Relaxed structures: amorphous C84Si10H6 at 2.909 g/cm³

A learned potential made each cell by melting and quenching, and DFT then relaxed it at 0 K.

A cell of the glass, at a fixed density (C86H6Si10), relaxed in r2SCAN+rVV10:
102
Lattice="9.0993 0 0 0 9.0993 0 0 0 9.0993" pbc="T T T"
C 0.068 5.193 0.162
C 6.257 8.593 0.209
C 6.373 2.008 0.292
C 1.473 7.044 0.383
C 8.88 8.941 0.449
C 5.199 3.009 0.507
C 5.826 6.156 0.48
C 9.085 7.48 0.649
C 2.799 4.855 0.715
C 3.933 7.591 0.767
C 2.572 7.983 0.757
C 7.892 4.477 0.861
C 4.517 6.32 0.928
C 4.921 8.607 0.947
C 6.466 5.021 0.966
C 1.475 5.622 1
C 7.432 9.078 1.06
C 2.26 0.129 1.336
H 2.215 2.713 1.376
C 0.8 0.423 1.505
C 6.956 1.349 1.578
C 5.321 4.096 1.584
C 4 5.11 1.634
C 4.609 0.501 1.863
C 0.401 1.787 1.869
C 1.258 2.827 1.853
C 8.372 7.168 2.009
C 3.272 0.789 2.165
C 7.457 8.209 2.234
C 8.123 1.955 2.448
C 1.211 5.465 2.534
C 5.834 0.987 2.626
Si 8.214 3.802 2.607
C 0.927 3.959 2.773
H 3.054 7.722 2.876
C 0.009 6.339 2.972
Si 0.601 8.202 3.011
C 5.357 3.572 3.166
C 3.756 5.282 3.199
C 6.666 8.901 3.278
C 2.841 1.522 3.4
C 5.6 2.128 3.583
C 3.949 3.867 3.623
C 2.347 5.853 3.631
C 2.336 7.404 3.608
C 5.072 5.898 3.73
C 2.892 2.906 3.803
H 4.344 7.842 3.898
C 5.189 7.19 4.011
Si 7.947 0.952 4.076
C 1.542 3.585 4.14
C 7.597 4.72 4.095
C 6.055 4.787 4.055
C 2.097 0.748 4.327
C 8.464 6.038 4.339
C 6.355 7.956 4.379
C 2.017 8.452 4.542
C 8.768 8.408 4.596
C 7.733 7.339 4.807
C 1.763 4.951 4.912
C 5.166 1.854 5.006
C 0.713 2.672 4.995
H 4.711 0.862 5.105
C 1.168 1.413 5.246
Si 4.028 3.33 5.492
C 0.5 5.727 5.474
C 0.841 8.26 5.543
Si 8.282 3.508 5.59
Si 6.806 1.828 5.847
Si 5.859 4.826 6.041
C 2.699 4.63 6.182
Si 6.691 8.062 6.199
C 1.108 6.965 6.318
C 0.891 0.376 6.36
C 3.351 5.955 6.527
C 2.593 7.063 6.501
C 8.827 4.964 6.615
C 7.466 5.611 6.918
C 3.041 8.382 6.949
C 4.74 6.032 6.952
C 2.189 0.39 7.053
C 7.084 0.56 7.207
C 5.306 7.404 7.33
C 4.344 8.563 7.391
C 2.512 1.652 7.544
C 1.966 4.101 7.582
C 1.467 2.688 7.687
H 6.828 3.772 7.676
Si 8.833 0.638 7.797
C 0.743 5.015 7.815
C 4.708 0.734 7.866
H 4.789 5.41 7.868
C 0.875 6.567 7.858
C 3.843 1.852 7.952
C 7.462 6.507 7.961
C 0.177 2.383 8.073
C 6.087 0.765 8.392
C 6.271 7.198 8.574
C 4.123 3.054 8.729
Si 7.72 3.14 8.683
C 3.016 4.082 8.722
C 8.707 6.555 8.691

A cell of the glass, at a fixed density (C88H6Si11), relaxed in r2SCAN+rVV10:
105
Lattice="9.2175 0 0 0 9.2175 0 0 0 9.2175" pbc="T T T"
C 1.909 7.642 0.032
C 1.728 3.535 0.083
C 7.029 5.512 0.083
C 3.087 2.84 0.174
C 8.539 5.213 0.164
C 8.794 7.913 0.169
Si 4.758 3.802 0.362
C 2.975 6.806 0.511
Si 7.355 8.744 0.775
H 5.175 0.575 0.894
C 7.939 1.919 0.869
C 2.39 0.488 1.025
C 7.004 3.083 1.093
C 0.787 7.792 1.094
C 0.917 3.513 1.195
C 8.914 4.348 1.168
C 4.971 5.476 1.176
C 3.246 1.671 1.309
C 6.393 5.954 1.398
C 5.533 2.687 1.549
C 4.867 1.312 1.639
C 2.841 6.127 1.728
C 6.433 7.457 1.74
C 7.854 0.89 1.817
C 1.457 8.983 1.897
C 7.794 3.988 2.073
C 4.072 5.69 2.201
C 0.625 6.806 2.278
C 1.296 2.77 2.414
C 1.654 5.993 2.472
C 2.722 2.155 2.6
C 6.974 5.172 2.59
C 5.136 3.287 2.889
C 6.077 7.835 3
C 7.475 0.947 3.121
C 3.63 3.207 3.109
C 5.193 0.881 3.153
H 1.633 5.254 3.246
H 8.33 7.911 3.221
C 1.73 9.079 3.225
C 8.254 3.353 3.348
C 0.425 2.766 3.438
C 5.78 4.594 3.373
C 8.894 7.012 3.449
C 2.694 0.93 3.553
C 4.676 5.609 3.564
C 6.39 9.212 3.611
C 7.903 5.843 3.728
C 5.657 2.231 3.792
C 7.279 2.241 3.833
C 4.073 0.284 3.934
C 5.265 7.003 3.977
C 3.088 3.764 4.187
C 8.567 4.609 4.229
H 6.182 4.353 4.362
C 4.121 7.934 4.443
C 1.664 8.26 4.517
C 3.73 5.039 4.638
C 2.802 7.295 4.612
C 0.765 2.911 4.921
C 0.39 7.531 4.896
C 2.635 1.373 5.005
C 0.429 4.381 5.012
C 2.66 5.974 4.978
Si 6.822 6.568 5.131
C 5.179 2.183 5.207
C 2.26 2.82 5.182
C 6.362 9.207 5.242
C 4.098 1.095 5.292
C 7.625 2.017 5.26
C 8.801 8.659 5.446
C 1.778 0.226 5.578
C 0.3 0.563 5.693
C 1.408 5.313 5.687
C 6.415 1.457 5.827
C 9.018 1.995 5.79
C 7.428 8.324 5.837
Si 4.536 3.911 5.939
C 0.665 6.551 6.097
Si 4.76 8.662 6.075
C 2.853 3.308 6.52
Si 6.347 4.979 6.769
C 2.316 8.849 6.823
C 2.116 4.57 6.963
C 9.144 6.43 7.38
Si 1.91 7.163 7.419
C 7.333 8.369 7.431
Si 8.822 2.833 7.541
C 2.998 5.687 7.497
Si 6.099 1.811 7.601
C 7.066 3.497 7.699
C 5.97 7.731 7.717
Si 3.543 2.07 7.765
C 2.8 0.381 7.861
C 1.078 4.167 8.019
C 6.08 6.226 8.114
C 8.514 7.575 8.08
C 0.154 5.332 8.244
C 7.233 0.482 8.33
H 5.474 8.263 8.544
Si 4.299 6.05 8.69
C 8.465 1.443 8.751
H 0.148 0.848 8.921
C 6.64 3.994 9.065
C 2.503 9.015 9.106

A cell of the glass, at a fixed density (C86H6Si10), relaxed in r2SCAN+rVV10:
102
Lattice="9.0993 0 0 0 9.0993 0 0 0 9.0993" pbc="T T T"
C 6.178 0.687 0.078
C 8.641 2.505 0.108
C 4.81 0.055 0.166
H 2.613 7.417 0.421
C 8.744 0.98 0.495
C 7.94 7.041 0.49
C 7.343 0.322 0.626
C 8.752 4.779 0.748
C 3.151 5.522 1
C 7.795 5.808 1.045
C 2.548 0.198 1.124
C 2.155 4.381 1.062
C 4.446 4.751 1.083
C 3.986 0.285 1.244
C 7.348 8.14 1.234
H 6.291 3.112 1.364
C 8.452 3.413 1.358
H 5.143 6.672 1.556
C 0.961 4.876 1.759
C 0.24 0.878 1.861
C 5.364 5.643 1.867
C 7.142 3.173 2.055
C 1.593 0.358 2.211
C 6.842 5.597 2.18
Si 3.465 3.592 2.306
C 2.84 6.178 2.322
H 3.307 7.156 2.299
C 4.721 0.827 2.411
C 1.372 6.168 2.384
C 6.755 8.029 2.432
C 0.389 3.748 2.572
C 4.568 2.152 2.729
H 2.162 1.187 2.829
C 8.578 1.294 2.898
C 7.331 1.98 2.89
C 6.967 4.328 3.04
C 0.64 7.09 3.056
C 5.679 8.876 3.121
C 6.982 6.753 3.155
C 4.948 5.436 3.341
C 3.473 5.239 3.423
C 1.395 8.416 3.398
Si 1.559 2.604 3.613
C 8.469 6.588 3.761
C 4.841 7.791 3.769
C 5.724 4.234 3.947
Si 8.55 4.657 3.917
C 5.256 2.745 3.969
C 6.544 1.885 4.093
C 5.682 6.609 4.058
C 0.133 1.364 4.201
Si 3.104 8.05 4.245
C 6.144 0.428 4.424
C 0.822 0.152 4.519
C 2.811 5.36 4.766
C 4.263 2.448 5.088
C 2.737 2.857 5.121
Si 4.376 0.543 5.163
C 2.228 4.252 5.333
C 2.521 6.633 5.323
Si 7.952 2.114 5.405
C 5.874 4.745 5.405
Si 8.334 7.396 5.416
C 6.97 8.665 5.362
C 5.921 6.085 5.463
C 1.409 0.023 5.806
Si 0.429 4.151 5.96
C 1.623 6.775 6.393
C 0.798 7.999 6.429
C 2.378 2.188 6.499
C 4.826 2.743 6.484
C 2.309 0.695 6.569
C 5.777 3.992 6.695
C 6.217 8.31 6.652
C 6.249 6.791 6.815
C 4.984 0.082 6.857
Si 7.581 0.422 6.943
H 0.351 1.771 6.964
C 0.986 2.651 7.026
C 5.429 1.539 7.131
C 7.815 6.379 7.061
C 3.556 2.698 7.267
C 7.23 3.74 7.311
C 8.248 4.843 7.252
C 9.061 8.479 7.66
C 2.772 0.062 7.816
C 5.19 4.827 7.828
C 5.219 6.261 7.767
C 4.156 8.625 7.987
Si 1.275 6.159 8.081
C 6.358 1.715 8.178
C 4.164 7.05 8.194
C 8.614 7.131 8.23
C 7.377 2.733 8.273
C 0.779 3.192 8.436
C 0.181 4.643 8.426
C 3.4 3.324 8.463
C 0.559 0.202 8.706
C 4.517 4.185 8.848
C 1.942 0.17 8.927
C 2.968 6.538 8.976
C 2.139 3.45 9.09

A cell of the glass, at a fixed density (C85H6Si10), relaxed in r2SCAN+rVV10:
101
Lattice="9.0716 0 0 0 9.0716 0 0 0 9.0716" pbc="T T T"
C 0.925 2.876 0.016
Si 8.588 0.315 0.137
C 3.56 7.524 0.054
H 1.448 7.645 0.12
C 7.413 2.507 0.195
Si 2.229 1.523 0.369
C 4.079 3.745 0.504
H 0.326 6.244 0.489
C 4.259 6.211 0.509
C 5.608 8.856 0.484
C 3.23 4.99 0.611
C 3.664 2.501 1.163
C 0.738 3.681 1.267
H 7.45 5.813 1.315
Si 2.688 8.538 1.412
Si 4.908 1.163 1.473
C 0.443 6.19 1.567
C 5.23 6.417 1.636
C 5.951 7.813 1.634
C 7.691 2.523 1.673
H 5.778 5.492 1.799
C 8.571 8.814 1.844
Si 1.869 5.007 1.87
C 8.659 3.591 2.005
H 1.238 1.542 2.125
C 8.116 5.903 2.166
Si 0.823 7.712 2.425
C 7.261 8.267 2.423
Si 8.916 1.351 2.604
C 3.318 2.564 2.6
C 3.877 0.201 2.661
Si 6.447 1.992 2.82
C 5.116 7.244 2.837
C 8.18 4.627 2.971
C 3.284 1.321 3.229
C 7.648 7.012 3.166
C 6.79 0.289 3.395
C 3.997 8.069 3.398
C 2.754 4.896 3.499
C 3.058 3.534 3.584
C 6.976 4.349 3.766
C 6.283 6.746 3.849
C 8.981 7.11 4.016
C 6.128 5.311 4.208
C 6.81 2.987 4.33
Si 0.311 5.236 4.445
C 8.969 1.459 4.479
C 3.009 1.367 4.58
C 3.133 8 4.587
C 6.309 0.046 4.652
C 2.796 2.75 4.848
C 2.374 5.513 4.767
C 8.069 2.549 5.012
Si 0.931 2.98 5.003
C 6.144 7.714 4.961
C 2.432 6.923 5.112
C 0.252 7.98 5.144
C 5.663 2.567 5.208
C 5.226 4.945 5.224
C 2.884 0.223 5.291
C 0.014 0.268 5.363
C 5.677 1.102 5.544
C 4.847 3.583 5.606
C 5.502 7.252 6.043
C 3.399 3.42 6.056
C 2.546 4.687 6.054
C 4.99 5.959 6.108
C 1.331 7.34 6.066
C 8.178 2.849 6.392
C 0.105 5.048 6.368
C 1.233 4.048 6.524
C 5.109 0.527 6.637
C 9.013 0.607 6.721
C 2.699 0.236 6.77
H 7.328 8.78 6.766
C 8.058 4.237 6.893
C 0.633 6.3 6.999
C 5.427 8.217 7.133
C 8.676 1.842 7.214
C 3.011 5.411 7.244
C 1.761 8.266 7.249
C 4.368 5.676 7.318
C 2.943 2.838 7.385
C 4.015 0.537 7.581
C 8.745 7.233 7.595
C 6.795 8.378 7.612
C 2.903 1.46 7.72
C 0.313 8.613 7.68
C 7.215 4.563 7.903
C 1.808 6.097 7.935
C 7.412 7.039 7.908
C 1.733 3.609 7.953
C 6.696 5.871 8.193
C 2.211 7.396 8.431
C 4.55 8.437 8.442
C 2.328 4.883 8.464
C 5.212 5.595 8.513
C 8.735 2.101 8.661
C 6.557 3.551 8.734
C 6.828 0.161 8.814
C 5.299 4.094 9.021

A cell of the glass, at a fixed density (C87H6Si11), relaxed in r2SCAN+rVV10:
104
Lattice="9.1906 0 0 0 9.1906 0 0 0 9.1906" pbc="T T T"
C 0.107 0.557 0.079
C 4.942 4.89 0.094
C 3.824 5.846 0.107
C 5.814 7.534 0.082
Si 0.742 7.13 0.249
C 3.055 1.808 0.251
C 6.308 2.87 0.409
C 5.346 1.664 0.507
C 8.514 8.398 0.47
C 1.492 3.604 0.564
C 1.498 5.076 0.568
Si 3.361 8.678 0.683
C 8.074 5.059 0.787
C 7.593 2.227 0.86
C 2.303 1.003 1.212
C 0.861 1.252 1.159
C 5.724 4.212 1.19
C 0.171 5.623 1.212
C 2.725 5.909 1.175
C 0.793 2.771 1.377
C 2.186 7.366 1.365
C 6.3 7.764 1.388
C 6.979 4.933 1.643
C 7.631 8.189 1.604
C 5.456 0.979 1.719
H 3.82 3.41 1.826
H 0.434 0.822 2.076
C 4.466 9.073 2.095
C 4.642 4.006 2.212
C 7.608 1.958 2.285
C 5.231 7.787 2.473
C 2.563 1.276 2.613
Si 3.971 5.923 2.586
C 6.442 1.361 2.701
H 2.105 4.459 2.657
C 0.369 5.652 2.72
C 0.671 3.02 2.837
C 7.107 5.202 3.019
Si 1.24 7.346 2.981
C 3.601 0.556 3.111
C 1.167 4.456 3.204
C 8.487 2.62 3.303
Si 8.313 8.324 3.26
C 1.776 2.125 3.415
H 7.955 3.578 3.368
C 5.044 3.819 3.543
C 8.338 5.659 3.569
C 6.128 4.676 3.887
C 5.554 7.99 3.951
C 6.285 1.172 4.108
C 3.99 0.786 4.387
C 6.941 7.843 4.405
C 5.286 0.218 4.623
C 8.431 2.112 4.712
C 2.144 2.339 4.727
C 1.538 4.685 4.651
C 4.383 3.358 4.762
Si 3.349 5.101 4.901
C 7.029 1.832 5.042
C 8.571 5.579 4.952
Si 4.146 7.197 4.952
Si 0.37 0.369 5.098
C 3.535 1.993 5.112
C 6.365 4.573 5.232
Si 1.779 7.476 5.24
C 1.411 3.426 5.458
C 0.75 5.724 5.543
H 5.469 0.071 5.679
C 7.606 4.88 5.682
C 9.152 2.926 5.786
C 5.392 3.604 5.837
C 7.195 7.852 5.766
C 8.475 8.371 6.093
C 6.29 2.339 6.238
C 8.193 3.864 6.527
C 4.865 7.291 6.571
H 5.679 1.574 6.725
C 1.104 0.992 6.848
C 1.946 3.964 6.77
C 6.224 7.526 6.807
C 0.101 1.932 6.889
C 3.333 4.804 6.867
Si 3.379 1.475 6.99
C 4.688 4.25 6.972
C 7.234 2.932 7.211
C 0.911 5.106 7.171
Si 2.581 8.534 7.193
C 8.85 8.386 7.392
C 2.584 3.022 7.604
C 8.818 4.557 7.632
C 3.881 7.192 7.631
C 8.188 1.956 7.712
C 3.088 5.869 7.907
C 0.787 9.181 7.935
C 5.428 4.443 8.099
C 6.67 7.62 8.16
C 6.687 3.693 8.345
C 1.598 5.863 8.267
C 7.963 8.02 8.385
C 7.928 4.572 8.676
C 4.22 1.208 8.805
C 2.451 2.946 8.949
C 8.232 1.544 9.017
C 4.402 7.288 9.034
